Relaxed structures from a DFT study of In at the coincidence interface of Cu(111) with β-Si3N4(0001)

They can include metastable forms and reference structures, such as a clean host or a free molecule. Learned potentials proposed many of the starting structures, and made any amorphous part.

A periodic cell (Cu59InN32Si24), relaxed in r2SCAN with the first 23 atoms held:
116
Lattice="7.5849 0 0 -3.7924 6.5687 0 0 0 25.8632" pbc="T T T"
N 2.398 0.211 22.353
N 6.218 1.977 22.353
Si 0.215 2.674 22.405
N 0.006 4.386 22.438
N 2.779 4.402 22.353
Si -1.581 5.061 22.405
Si 1.384 5.423 22.405
Si 2.376 1.151 23.797
Si 5.415 1.488 23.797
N 1.024 2.183 23.835
N 3.799 2.197 23.798
Si 3.604 3.951 23.797
N -2.411 4.607 23.835
N 1.406 6.37 23.835
Cu 0.073 2.855 25.473
Cu -1.353 5.094 25.473
Cu 1.299 5.21 25.473
Cu 3.699 0.677 25.832
Cu 5.165 2.87 25.832
Cu 2.532 3.043 25.832
Cu 1.276 0.68 25.851
Cu 6.373 0.77 25.851
Cu 3.747 5.14 25.851
Cu -0.008 4.391 1.665
Cu 5.038 0.002 1.942
Cu 1.25 2.217 1.937
Cu -2.522 4.386 1.942
Cu -0.007 0.012 2.002
Cu -1.229 2.22 1.963
Cu 3.784 2.202 1.975
Cu 2.479 4.421 1.957
Cu -1.275 6.533 1.961
Cu -0.021 1.488 4.016
Cu 2.496 1.475 4
Cu 5.038 1.479 4
Cu -1.272 3.682 3.972
Cu 1.218 3.677 3.966
Cu 3.76 3.676 3.998
Cu -2.549 5.85 4.008
Cu -0.021 5.836 3.974
Cu 2.491 5.861 4.014
Cu 3.753 0.75 6.045
Cu 5.02 2.949 6.043
Cu -1.307 5.136 6.05
Cu 3.748 5.141 6.048
Cu 1.215 0.754 6.054
Cu 6.279 0.757 6.057
Cu 2.479 2.948 6.051
Cu -0.041 2.95 6.063
Cu 1.22 5.13 6.063
Cu 2.454 0.045 8.104
Cu 5.014 0.039 8.109
Cu 7.525 0.026 8.118
Cu 1.214 2.207 8.112
Cu 3.744 2.221 8.102
Cu 6.262 2.205 8.12
Cu -0.07 4.421 8.093
Cu 2.487 4.411 8.127
Cu 4.98 4.42 8.089
Cu -1.403 3.707 10.105
Cu -0.098 5.92 10.107
Cu -0.1 1.44 10.2
Cu 2.518 1.48 10.202
Cu 4.986 1.489 10.217
Cu 3.773 3.664 10.216
Cu -2.579 5.885 10.201
Cu 2.479 5.89 10.222
In 1.125 3.694 10.471
Cu 3.806 0.607 12.246
Cu 1.194 0.89 12.239
Cu 5.202 2.988 12.244
Cu 3.969 5.126 12.248
Cu 6.252 0.613 12.257
Cu 2.635 2.886 12.391
N 0.033 4.377 13.496
Si 0.296 2.645 13.64
Si -1.612 4.998 13.617
Si 1.387 5.492 13.63
N 2.44 0.148 13.653
N 6.26 2.036 13.667
N 2.743 4.414 13.677
N 3.804 2.196 14.987
Si 2.432 1.134 15.081
Si 5.406 1.529 15.083
N 1.046 2.168 15.138
Si 3.597 3.92 15.093
N -2.395 4.591 15.129
N 1.411 6.38 15.133
N 0.021 4.381 16.528
N 2.413 0.218 16.559
N 6.213 1.971 16.559
Si 0.214 2.666 16.569
N 2.805 4.397 16.562
Si -1.563 5.066 16.565
Si 1.404 5.414 16.566
Si 2.421 1.164 18.009
Si 5.39 1.509 18.009
N 1.017 2.175 18.022
N 3.805 2.195 17.991
Si 3.61 3.911 18.012
N -2.394 4.616 18.019
N 1.421 6.357 18.02
N 2.398 0.222 19.463
N 6.215 1.964 19.462
Si 0.211 2.67 19.476
N 0.013 4.384 19.474
N 2.8 4.401 19.462
Si -1.571 5.068 19.476
Si 1.396 5.415 19.475
Si 2.412 1.169 20.912
Si 5.385 1.506 20.911
N 1.013 2.184 20.928
N 3.801 2.196 20.931
Si 3.607 3.913 20.913
N -2.399 4.615 20.926
N 1.412 6.356 20.926

A periodic cell (Cu59InN32Si24), relaxed in r2SCAN with the first 23 atoms held:
116
Lattice="7.5849 0 0 -3.7924 6.5687 0 0 0 25.8632" pbc="T T T"
N 2.398 0.211 22.353
N 6.218 1.977 22.353
Si 0.215 2.674 22.405
N 0.006 4.386 22.438
N 2.779 4.402 22.353
Si -1.581 5.061 22.405
Si 1.384 5.423 22.405
Si 2.376 1.151 23.797
Si 5.415 1.488 23.797
N 1.024 2.183 23.835
N 3.799 2.197 23.798
Si 3.604 3.951 23.797
N -2.411 4.607 23.835
N 1.406 6.37 23.835
Cu 0.073 2.855 25.473
Cu -1.353 5.094 25.473
Cu 1.299 5.21 25.473
Cu 3.699 0.677 25.832
Cu 5.165 2.87 25.832
Cu 2.532 3.043 25.832
Cu 1.276 0.68 25.851
Cu 6.373 0.77 25.851
Cu 3.747 5.14 25.851
Cu 0.024 4.38 1.657
Cu -1.195 2.21 1.949
Cu 1.284 2.203 1.936
Cu -2.49 4.378 1.929
Cu 1.276 6.558 1.933
Cu 0.02 0.002 1.994
Cu 3.816 2.189 1.966
Cu 2.513 4.408 1.958
Cu -1.246 6.519 1.95
Cu -1.211 3.661 3.945
Cu 0.038 5.812 3.949
Cu 2.558 1.448 3.986
Cu 0.037 1.464 4.004
Cu 5.102 1.457 3.987
Cu 1.276 3.654 3.953
Cu 3.824 3.653 3.981
Cu -2.491 5.83 3.992
Cu 2.553 5.841 4.003
Cu 1.304 0.717 6.037
Cu 3.842 0.712 6.02
Cu 0.04 2.915 6.033
Cu 2.564 2.915 6.016
Cu 5.111 2.921 6.019
Cu -1.218 5.101 6.016
Cu 1.308 5.101 6.03
Cu 3.842 5.109 6.03
Cu 6.369 0.722 6.055
Cu 3.851 2.179 8.05
Cu 0.045 4.378 8.042
Cu -1.219 2.166 8.108
Cu 1.31 2.157 8.061
Cu -2.473 4.385 8.069
Cu 2.607 4.382 8.068
Cu -3.738 6.553 8.129
Cu -1.217 6.553 8.076
Cu 1.331 6.562 8.095
Cu 1.302 3.651 9.987
Cu 2.599 1.415 10.086
Cu -1.182 3.656 10.08
Cu 3.913 3.654 10.106
Cu 0.077 5.803 10.092
Cu 5.086 1.441 10.185
Cu 0.026 1.458 10.204
Cu -2.429 5.847 10.21
Cu 2.576 5.799 10.226
Cu 3.81 0.498 12.199
Cu 6.252 0.599 12.229
In 2.525 2.981 12.176
Cu 5.285 3.013 12.177
Cu 4.048 5.161 12.227
Cu 1.18 0.848 12.261
N 0.013 4.359 13.545
Si -1.622 4.988 13.641
N 2.439 0.135 13.671
N 6.212 2.016 13.662
Si 0.234 2.622 13.676
N 2.738 4.535 13.704
Si 1.316 5.535 13.653
N 3.755 2.229 14.968
Si 2.407 1.134 15.092
Si 5.356 1.552 15.089
Si 3.568 3.956 15.106
N -2.415 4.591 15.148
N 1.011 2.157 15.157
N 1.348 6.408 15.161
N 0.001 4.385 16.546
N 2.396 0.223 16.57
N 6.179 1.987 16.562
Si 0.187 2.67 16.583
N 2.779 4.421 16.575
Si -1.582 5.071 16.579
Si 1.372 5.431 16.582
Si 2.401 1.17 18.016
Si 5.367 1.521 18.017
N 0.995 2.176 18.029
N 3.782 2.206 17.991
Si 3.59 3.922 18.018
N -2.414 4.623 18.029
N 1.4 6.369 18.035
N 2.388 0.226 19.466
N 6.2 1.973 19.466
Si 0.197 2.675 19.483
N 0.001 4.389 19.48
N 2.786 4.407 19.47
Si -1.583 5.073 19.482
Si 1.383 5.421 19.484
Si 2.406 1.171 20.915
Si 5.377 1.51 20.916
N 1.007 2.185 20.928
N 3.794 2.199 20.932
Si 3.601 3.915 20.915
N -2.406 4.617 20.93
N 1.405 6.361 20.932

A periodic cell (Cu59InN32Si24), relaxed in r2SCAN with the first 23 atoms held:
116
Lattice="7.5849 0 0 -3.7924 6.5687 0 0 0 25.8632" pbc="T T T"
N 2.398 0.211 22.353
N 6.218 1.977 22.353
Si 0.215 2.674 22.405
N 0.006 4.386 22.438
N 2.779 4.402 22.353
Si -1.581 5.061 22.405
Si 1.384 5.423 22.405
Si 2.376 1.151 23.797
Si 5.415 1.488 23.797
N 1.024 2.183 23.835
N 3.799 2.197 23.798
Si 3.604 3.951 23.797
N -2.411 4.607 23.835
N 1.406 6.37 23.835
Cu 0.073 2.855 25.473
Cu -1.353 5.094 25.473
Cu 1.299 5.21 25.473
Cu 3.699 0.677 25.832
Cu 5.165 2.87 25.832
Cu 2.532 3.043 25.832
Cu 1.276 0.68 25.851
Cu 6.373 0.77 25.851
Cu 3.747 5.14 25.851
Cu -0.012 4.373 1.662
Cu 1.247 2.2 1.934
Cu 5.058 4.368 1.944
Cu 1.244 6.551 1.937
Cu -1.236 2.204 1.966
Cu 3.779 2.185 1.971
Cu 2.478 4.405 1.958
Cu -1.281 6.512 1.952
Cu 3.782 6.565 1.999
Cu 2.488 1.436 3.986
Cu 5.028 1.444 3.997
Cu -0.032 1.455 4.01
Cu -1.284 3.648 3.977
Cu 1.206 3.645 3.957
Cu 3.753 3.641 3.997
Cu -2.558 5.814 4.01
Cu -0.031 5.799 3.96
Cu 2.486 5.828 4.013
Cu 1.202 0.707 6.038
Cu 3.735 0.699 6.027
Cu 2.462 2.893 6.023
Cu 5.01 2.902 6.048
Cu 6.267 0.711 6.055
Cu -0.058 2.903 6.058
Cu -1.315 5.086 6.058
Cu 1.204 5.083 6.05
Cu 3.742 5.088 6.054
Cu 1.191 2.141 8.09
Cu 3.721 2.16 8.079
Cu 6.251 2.15 8.136
Cu -0.073 4.346 8.111
Cu 2.471 4.314 8.082
Cu 4.984 4.355 8.117
Cu 3.725 6.542 8.105
Cu -1.364 6.557 8.097
Cu 1.174 6.559 8.076
Cu 1.116 3.523 10.143
Cu -0.181 5.809 10.111
Cu -0.072 1.452 10.227
Cu 2.462 1.453 10.183
Cu 4.946 1.47 10.204
Cu -1.347 3.628 10.15
Cu 3.763 3.56 10.209
Cu -2.568 5.819 10.226
In 2.358 5.733 10.35
Cu 3.78 0.656 12.233
Cu 1.195 0.888 12.25
Cu 2.422 3.006 12.24
Cu 6.256 0.669 12.343
Cu 5.15 2.958 12.26
Cu 4.013 5.091 12.308
N 0.026 4.418 13.502
Si 0.305 2.69 13.633
Si -1.609 5.036 13.632
Si 1.388 5.511 13.649
N 2.447 0.184 13.659
N 6.264 2.085 13.694
N 2.724 4.403 13.676
N 3.814 2.212 15.01
Si 2.436 1.165 15.087
Si 5.411 1.553 15.103
N 1.05 2.2 15.136
Si 3.594 3.928 15.093
N -2.403 4.618 15.135
N 1.422 6.402 15.146
N 0.02 4.402 16.533
N 2.411 0.238 16.561
N 6.221 1.988 16.575
Si 0.219 2.687 16.571
N 2.803 4.409 16.565
Si -1.566 5.087 16.57
Si 1.406 5.429 16.574
Si 2.423 1.178 18.012
Si 5.393 1.522 18.017
N 1.022 2.192 18.025
N 3.809 2.207 18.001
Si 3.611 3.922 18.013
N -2.396 4.63 18.022
N 1.424 6.37 18.027
N 2.399 0.23 19.464
N 6.218 1.972 19.47
Si 0.213 2.679 19.479
N 0.013 4.393 19.477
N 2.8 4.408 19.464
Si -1.571 5.077 19.478
Si 1.397 5.422 19.478
Si 2.413 1.173 20.914
Si 5.385 1.509 20.913
N 1.015 2.189 20.93
N 3.802 2.2 20.934
Si 3.607 3.916 20.912
N -2.399 4.62 20.926
N 1.412 6.36 20.93

A periodic cell (Cu59InN32Si24), relaxed in r2SCAN with the first 23 atoms held:
116
Lattice="7.5849 0 0 -3.7924 6.5687 0 0 0 25.8632" pbc="T T T"
N 2.398 0.211 22.353
N 6.218 1.977 22.353
Si 0.215 2.674 22.405
N 0.006 4.386 22.438
N 2.779 4.402 22.353
Si -1.581 5.061 22.405
Si 1.384 5.423 22.405
Si 2.376 1.151 23.797
Si 5.415 1.488 23.797
N 1.024 2.183 23.835
N 3.799 2.197 23.798
Si 3.604 3.951 23.797
N -2.411 4.607 23.835
N 1.406 6.37 23.835
Cu 0.073 2.855 25.473
Cu -1.353 5.094 25.473
Cu 1.299 5.21 25.473
Cu 3.699 0.677 25.832
Cu 5.165 2.87 25.832
Cu 2.532 3.043 25.832
Cu 1.276 0.68 25.851
Cu 6.373 0.77 25.851
Cu 3.747 5.14 25.851
Cu 0.014 4.386 1.656
Cu 1.274 2.209 1.932
Cu -2.499 4.383 1.932
Cu 1.266 6.562 1.933
Cu 0.013 0.007 1.993
Cu -1.205 2.218 1.954
Cu 3.807 2.198 1.963
Cu 2.503 4.415 1.952
Cu -1.256 6.525 1.952
Cu 1.256 3.669 3.944
Cu 0.021 1.478 3.999
Cu 2.541 1.46 3.975
Cu 5.08 1.469 3.982
Cu -1.23 3.676 3.957
Cu 3.806 3.667 3.979
Cu -2.508 5.84 4.001
Cu 0.017 5.824 3.956
Cu 2.534 5.849 4
Cu 1.287 0.743 6.028
Cu 3.811 0.729 6.016
Cu 6.343 0.742 6.032
Cu 0.018 2.939 6.038
Cu 2.535 2.929 5.997
Cu 5.083 2.941 6.018
Cu 1.274 5.114 6.032
Cu 3.816 5.121 6.032
Cu -1.244 5.121 6.053
Cu 3.804 2.206 8.036
Cu 2.559 4.365 8.047
Cu 0.044 0.02 8.066
Cu 2.542 0.028 8.11
Cu 5.084 0.019 8.058
Cu -1.251 2.2 8.088
Cu 1.288 2.199 8.069
Cu -2.518 4.397 8.106
Cu 0.014 4.393 8.099
Cu 2.597 5.773 10.011
Cu 0.035 1.508 10.124
Cu 5.011 1.508 10.095
Cu -1.238 3.681 10.139
Cu 1.276 3.67 10.108
Cu 0.048 5.855 10.103
Cu 2.547 1.513 10.161
Cu 3.821 3.643 10.167
Cu -2.455 5.859 10.212
In 6.234 0.572 12.139
Cu 3.681 0.634 12.206
Cu 1.226 0.934 12.215
Cu 2.419 3.036 12.221
Cu 5.138 3 12.23
Cu 3.992 5.056 12.212
N -0.034 4.388 13.532
Si 0.285 2.675 13.644
Si -1.671 5.007 13.627
N 2.391 0.158 13.661
N 6.226 2.096 13.712
N 2.689 4.405 13.671
Si 1.303 5.45 13.716
N 3.775 2.199 15.008
Si 2.4 1.145 15.086
Si 5.373 1.551 15.117
N 1.021 2.186 15.146
Si 3.554 3.916 15.091
N -2.446 4.605 15.142
N 1.384 6.394 15.169
N -0.008 4.393 16.539
N 2.384 0.225 16.562
N 6.195 1.981 16.58
Si 0.194 2.678 16.578
N 2.771 4.397 16.571
Si -1.597 5.074 16.569
Si 1.378 5.422 16.596
Si 2.402 1.168 18.012
Si 5.373 1.517 18.026
N 1.002 2.183 18.027
N 3.788 2.198 18.001
Si 3.589 3.913 18.015
N -2.417 4.621 18.026
N 1.405 6.364 18.041
N 2.385 0.224 19.464
N 6.205 1.97 19.473
Si 0.201 2.674 19.482
N 0 4.388 19.48
N 2.786 4.402 19.47
Si -1.585 5.071 19.478
Si 1.384 5.416 19.488
Si 2.407 1.17 20.913
Si 5.378 1.508 20.918
N 1.009 2.186 20.929
N 3.795 2.196 20.935
Si 3.602 3.913 20.914
N -2.405 4.616 20.93
N 1.406 6.359 20.934

A periodic cell (Cu59InN32Si24), relaxed in r2SCAN with the first 23 atoms held:
116
Lattice="7.5849 0 0 -3.7924 6.5687 0 0 0 25.8632" pbc="T T T"
N 2.398 0.211 22.353
N 6.218 1.977 22.353
Si 0.215 2.674 22.405
N 0.006 4.386 22.438
N 2.779 4.402 22.353
Si -1.581 5.061 22.405
Si 1.384 5.423 22.405
Si 2.376 1.151 23.797
Si 5.415 1.488 23.797
N 1.024 2.183 23.835
N 3.799 2.197 23.798
Si 3.604 3.951 23.797
N -2.411 4.607 23.835
N 1.406 6.37 23.835
Cu 0.073 2.855 25.473
Cu -1.353 5.094 25.473
Cu 1.299 5.21 25.473
Cu 3.699 0.677 25.832
Cu 5.165 2.87 25.832
Cu 2.532 3.043 25.832
Cu 1.276 0.68 25.851
Cu 6.373 0.77 25.851
Cu 3.747 5.14 25.851
Cu 0.015 4.386 1.658
Cu 1.273 2.209 1.938
Cu -2.5 4.383 1.932
Cu 1.268 6.563 1.939
Cu 0.011 0.006 2
Cu -1.205 2.214 1.954
Cu 3.807 2.196 1.971
Cu 2.504 4.415 1.96
Cu -1.256 6.526 1.959
Cu -1.229 3.672 3.947
Cu 0.017 1.475 4.009
Cu 2.538 1.461 3.991
Cu 5.082 1.466 3.993
Cu 1.257 3.668 3.957
Cu 3.805 3.668 3.99
Cu -2.513 5.837 4.008
Cu 0.02 5.821 3.961
Cu 2.533 5.85 4.02
Cu 1.271 0.736 6.043
Cu 3.814 0.724 6.023
Cu 0.008 2.939 6.037
Cu 2.535 2.938 6.023
Cu 5.087 2.941 6.017
Cu -1.245 5.109 6.032
Cu 6.339 0.738 6.069
Cu 1.278 5.114 6.063
Cu 3.807 5.123 6.066
Cu 1.251 2.211 8.049
Cu 3.843 2.214 8.023
Cu 5.086 0.01 8.12
Cu -1.247 2.188 8.119
Cu -2.512 4.391 8.1
Cu 0.012 4.391 8.099
Cu 2.562 4.395 8.135
Cu -1.257 6.548 8.059
Cu 0.018 0.009 8.154
Cu -1.235 3.664 10.132
Cu 1.246 3.711 10.138
In 2.559 1.482 10.211
Cu 5.121 1.464 10.208
Cu 3.863 3.694 10.208
Cu -2.506 5.791 10.245
Cu 0.056 5.794 10.155
Cu 2.542 5.833 10.249
Cu -0.042 1.486 10.252
Cu 5.176 2.987 12.238
Cu 3.849 0.573 12.32
Cu 6.263 0.611 12.27
Cu 1.157 0.852 12.322
Cu 2.407 3.036 12.297
Cu 3.95 5.113 12.27
N -0.003 4.385 13.52
Si 0.27 2.658 13.64
Si -1.637 5.007 13.636
Si 1.349 5.499 13.645
N 2.434 0.152 13.681
N 6.232 2.045 13.669
N 2.709 4.423 13.68
N 3.787 2.203 15.001
Si 2.414 1.148 15.096
Si 5.386 1.537 15.093
N 1.024 2.178 15.142
Si 3.569 3.921 15.095
N -2.427 4.6 15.14
N 1.394 6.388 15.147
N 0.001 4.389 16.537
N 2.394 0.225 16.568
N 6.198 1.978 16.566
Si 0.197 2.674 16.574
N 2.783 4.398 16.569
Si -1.584 5.073 16.571
Si 1.386 5.42 16.576
Si 2.407 1.169 18.015
Si 5.377 1.514 18.015
N 1.005 2.182 18.025
N 3.793 2.199 17.999
Si 3.595 3.914 18.015
N -2.411 4.62 18.025
N 1.409 6.362 18.028
N 2.389 0.224 19.466
N 6.207 1.968 19.466
Si 0.202 2.674 19.479
N 0.003 4.388 19.479
N 2.79 4.403 19.467
Si -1.581 5.071 19.478
Si 1.388 5.418 19.48
Si 2.408 1.171 20.913
Si 5.38 1.508 20.914
N 1.01 2.186 20.928
N 3.797 2.197 20.934
Si 3.603 3.913 20.913
N -2.404 4.616 20.929
N 1.408 6.358 20.93

A periodic cell (Cu60InN32Si24), relaxed in r2SCAN with the first 23 atoms held:
117
Lattice="7.5849 0 0 -3.7924 6.5687 0 0 0 25.8632" pbc="T T T"
N 2.398 0.211 22.353
N 6.218 1.977 22.353
Si 0.215 2.674 22.405
N 0.006 4.386 22.438
N 2.779 4.402 22.353
Si -1.581 5.061 22.405
Si 1.384 5.423 22.405
Si 2.376 1.151 23.797
Si 5.415 1.488 23.797
N 1.024 2.183 23.835
N 3.799 2.197 23.798
Si 3.604 3.951 23.797
N -2.411 4.607 23.835
N 1.406 6.37 23.835
Cu 0.073 2.855 25.473
Cu -1.353 5.094 25.473
Cu 1.299 5.21 25.473
Cu 3.699 0.677 25.832
Cu 5.165 2.87 25.832
Cu 2.532 3.043 25.832
Cu 1.276 0.68 25.851
Cu 6.373 0.77 25.851
Cu 3.747 5.14 25.851
Cu 0.006 4.386 1.644
Cu -1.208 2.218 1.927
Cu 1.268 2.211 1.907
Cu 3.799 2.196 1.947
Cu -2.506 4.381 1.908
Cu 2.492 4.419 1.927
Cu -1.264 6.522 1.926
Cu 1.259 6.566 1.909
Cu 0.006 0.007 1.969
Cu 0.01 1.476 3.947
Cu 2.528 1.46 3.943
Cu 5.069 1.47 3.945
Cu -1.245 3.671 3.908
Cu 1.248 3.666 3.905
Cu 3.79 3.666 3.944
Cu -2.523 5.838 3.947
Cu 0.006 5.826 3.907
Cu 2.522 5.851 3.947
Cu 0 2.931 5.95
Cu -1.265 5.119 5.948
Cu 1.265 5.12 5.95
Cu 1.249 0.734 5.961
Cu 3.795 0.74 5.97
Cu 6.335 0.733 5.963
Cu 2.527 2.928 5.971
Cu 5.056 2.932 5.971
Cu 3.794 5.137 5.963
Cu -0.003 4.392 7.935
Cu 2.474 0.028 7.968
Cu 5.102 0.026 7.971
Cu 1.252 2.156 7.97
Cu 6.329 2.151 7.977
Cu 2.565 4.424 7.973
Cu 5.02 4.423 7.971
Cu -0.002 0.012 8.091
Cu 3.792 2.2 8.057
Cu -1.401 3.585 9.828
Cu 1.391 3.589 9.823
Cu -0.011 6.011 9.818
Cu -0.024 1.486 10.191
Cu 2.521 1.487 10.157
Cu 5.04 1.471 10.162
Cu 3.796 3.657 10.158
Cu 2.518 5.83 10.191
Cu -2.515 5.863 10.188
In 0 4.406 11.601
Cu 3.761 0.6 12.19
Cu 6.225 0.603 12.247
Cu 1.189 0.895 12.246
Cu 2.415 3.032 12.189
Cu 5.202 2.984 12.192
Cu 3.961 5.113 12.247
N 2.418 0.168 13.692
N 6.245 2.029 13.693
Si 0.296 2.589 13.733
N 0.005 4.393 13.739
N 2.724 4.407 13.693
Si -1.705 5.039 13.734
Si 1.423 5.546 13.735
N 3.797 2.2 15.038
Si 2.441 1.135 15.124
Si 5.398 1.56 15.125
Si 3.551 3.906 15.125
N 1.046 2.152 15.213
N -2.456 4.606 15.214
N 1.423 6.413 15.214
N 2.418 0.214 16.598
N 6.206 1.999 16.599
Si 0.209 2.676 16.622
N 0.005 4.39 16.572
N 2.767 4.385 16.599
Si -1.582 5.069 16.622
Si 1.387 5.423 16.622
Si 2.418 1.165 18.038
Si 5.383 1.521 18.039
N 3.798 2.199 18.021
Si 3.592 3.91 18.038
N 1.015 2.176 18.059
N -2.416 4.62 18.059
N 1.417 6.37 18.06
N 2.397 0.22 19.483
N 6.212 1.974 19.484
Si 0.207 2.675 19.501
N 0.005 4.388 19.493
N 2.785 4.4 19.484
Si -1.578 5.07 19.501
Si 1.388 5.418 19.501
Si 2.412 1.172 20.923
Si 5.379 1.509 20.924
N 1.016 2.185 20.939
N 3.798 2.197 20.941
Si 3.603 3.911 20.923
N -2.405 4.613 20.939
N 1.407 6.362 20.94

A slab (Cu59InN32Si24), relaxed in r2SCAN with the first 23 atoms held:
116
Lattice="7.5849 0 0 -3.7924 6.5687 0 0 0 37.65" pbc="T T F"
N 2.398 0.211 15.464
N 6.218 1.977 15.464
Si 0.215 2.674 15.516
N 0.006 4.386 15.549
N 2.779 4.402 15.464
Si -1.581 5.061 15.516
Si 1.384 5.423 15.516
Si 2.376 1.151 16.909
Si 5.415 1.488 16.909
N 1.024 2.183 16.947
N 3.798 2.197 16.91
Si 3.604 3.951 16.909
N -2.411 4.607 16.947
N 1.406 6.37 16.947
Cu 0.073 2.856 18.585
Cu -1.353 5.094 18.585
Cu 1.298 5.21 18.585
Cu 3.698 0.677 18.944
Cu 5.165 2.87 18.944
Cu 2.532 3.043 18.944
Cu 1.276 0.68 18.962
Cu 6.373 0.77 18.962
Cu 3.747 5.14 18.962
N 0.006 4.386 6.494
N 2.367 0.26 6.71
N 6.191 1.925 6.71
N 2.837 4.404 6.71
Si -0.025 2.71 6.964
Si 1.474 5.197 6.964
Si -1.43 5.251 6.964
Si 2.404 1.184 8.113
Si 5.373 1.495 8.113
Si 3.619 3.911 8.113
N 3.799 2.197 8.155
N 1.031 2.269 8.215
N -2.34 4.557 8.216
N 1.327 6.332 8.215
N 2.35 0.248 9.638
N 6.21 1.916 9.638
N 0.006 4.386 9.642
N 2.836 4.426 9.638
Si 0.184 2.659 9.693
Si -1.579 5.095 9.693
Si 1.413 5.404 9.692
Si 2.412 1.171 11.098
Si 5.38 1.509 11.098
N 1.013 2.193 11.129
N 3.799 2.197 11.109
Si 3.603 3.911 11.098
N -2.397 4.611 11.129
N 1.402 6.355 11.129
N 2.387 0.226 12.562
N 6.211 1.959 12.562
Si 0.203 2.672 12.586
N 0.006 4.386 12.588
N 2.798 4.404 12.562
Si -1.577 5.072 12.586
Si 1.392 5.414 12.586
Si 2.409 1.169 14.016
Si 5.383 1.508 14.016
N 1.01 2.185 14.037
N 3.798 2.197 14.043
Si 3.603 3.913 14.016
N -2.402 4.617 14.037
N 1.41 6.357 14.037
Cu 0.004 4.384 20.651
Cu -1.217 2.212 20.94
Cu 1.266 2.207 20.926
Cu -2.512 4.381 20.926
Cu 2.494 4.414 20.939
Cu -1.267 6.525 20.939
Cu 1.259 6.566 20.927
Cu 0.004 0.006 20.982
Cu 3.796 2.195 20.959
Cu 0 1.474 23.009
Cu 2.521 1.453 22.985
Cu 5.066 1.466 22.991
Cu -1.251 3.664 22.959
Cu 1.243 3.665 22.954
Cu 3.783 3.666 22.985
Cu -2.53 5.84 23.007
Cu -0.001 5.826 22.958
Cu 2.518 5.845 23.008
Cu 3.789 0.731 25.035
Cu 2.514 2.924 25.027
Cu 5.051 2.931 25.035
Cu -1.27 5.112 25.047
Cu 1.251 0.737 25.063
Cu 6.316 0.731 25.069
Cu -0.005 2.934 25.052
Cu 1.249 5.111 25.053
Cu 3.786 5.119 25.062
Cu 2.522 0.006 27.098
Cu 7.572 0.005 27.147
Cu 1.253 2.201 27.108
Cu 3.78 2.193 27.097
Cu 6.312 2.2 27.104
Cu -0.019 4.387 27.132
Cu 2.514 4.381 27.099
Cu 5.048 4.381 27.107
Cu 1.251 6.567 27.114
Cu 5.069 1.447 29.142
Cu 2.495 1.461 29.138
Cu 3.773 3.667 29.137
Cu -0.015 1.498 29.193
Cu -1.274 3.657 29.206
Cu 1.224 3.669 29.183
Cu -2.507 5.825 29.162
Cu -0.015 5.835 29.206
Cu 2.489 5.82 29.195
Cu 1.31 0.688 31.147
Cu 3.736 0.797 31.147
Cu 2.508 2.926 31.13
Cu 4.965 2.908 31.148
Cu 3.86 5.071 31.15
In 6.317 0.698 31.632
